Relaxed crystal structures

Fe7Co2 (P-3m1), relaxed in r2SCAN+rVV10:
{"group": "P-3m1", "cell": {"a": 3.999, "c": 7.37}, "sites": [["Fe", "1a", 0, 0, 0], ["Fe", "2c", 0, 0, 0.3305], ["Fe", "2d", "1/3", "2/3", 0.1107], ["Fe", "2d", "1/3", "2/3", 0.4493], ["Co", "2d", "1/3", "2/3", 0.7779]]}

Fe7Co2 (P-3m1), relaxed in rev-vdW-DF2:
{"group": "P-3m1", "cell": {"a": 3.995, "c": 7.36}, "sites": [["Fe", "1a", 0, 0, 0], ["Fe", "2c", 0, 0, 0.3322], ["Fe", "2d", "1/3", "2/3", 0.1104], ["Fe", "2d", "1/3", "2/3", 0.4469], ["Co", "2d", "1/3", "2/3", 0.778]]}

MnFeCo6 (Amm2), relaxed in r2SCAN+rVV10:
{"group": "Amm2", "cell": {"a": 3.991, "b": 5.662, "c": 7.967}, "sites": [["Mn", "2a", 0, 0, 0], ["Fe", "2b", 0.5, 0, 0.2492], ["Co", "2a", 0, 0, 0.5029], ["Co", "2b", 0.5, 0, 0.7513], ["Co", "4d", 0, 0.2494, 0.2501], ["Co", "4e", 0.5, 0.2438, 0.5015]]}

Fe8Ga (I4/mmm), relaxed in r2SCAN+rVV10:
{"group": "I4/mmm", "cell": {"a": 8.491, "c": 2.947}, "sites": [["Fe", "8h", 0.3304, 0.3304, 0], ["Fe", "8i", 0.3336, 0, 0], ["Ga", "2a", 0, 0, 0]]}

ScMn2Ga5 (I4/mmm), relaxed in r2SCAN+rVV10:
{"group": "I4/mmm", "cell": {"a": 3.955, "c": 15.676}, "sites": [["Sc", "2a", 0, 0, 0], ["Mn", "4e", 0, 0, 0.2421], ["Ga", "2b", 0, 0, 0.5], ["Ga", "8g", 0, 0.5, 0.1361]]}

MnNi7 (Fm-3m), relaxed in r2SCAN+rVV10:
{"group": "Fm-3m", "cell": {"a": 7}, "sites": [["Mn", "4a", 0, 0, 0], ["Ni", "4b", 0.5, 0.5, 0.5], ["Ni", "24d", 0, 0.25, 0.25]]}
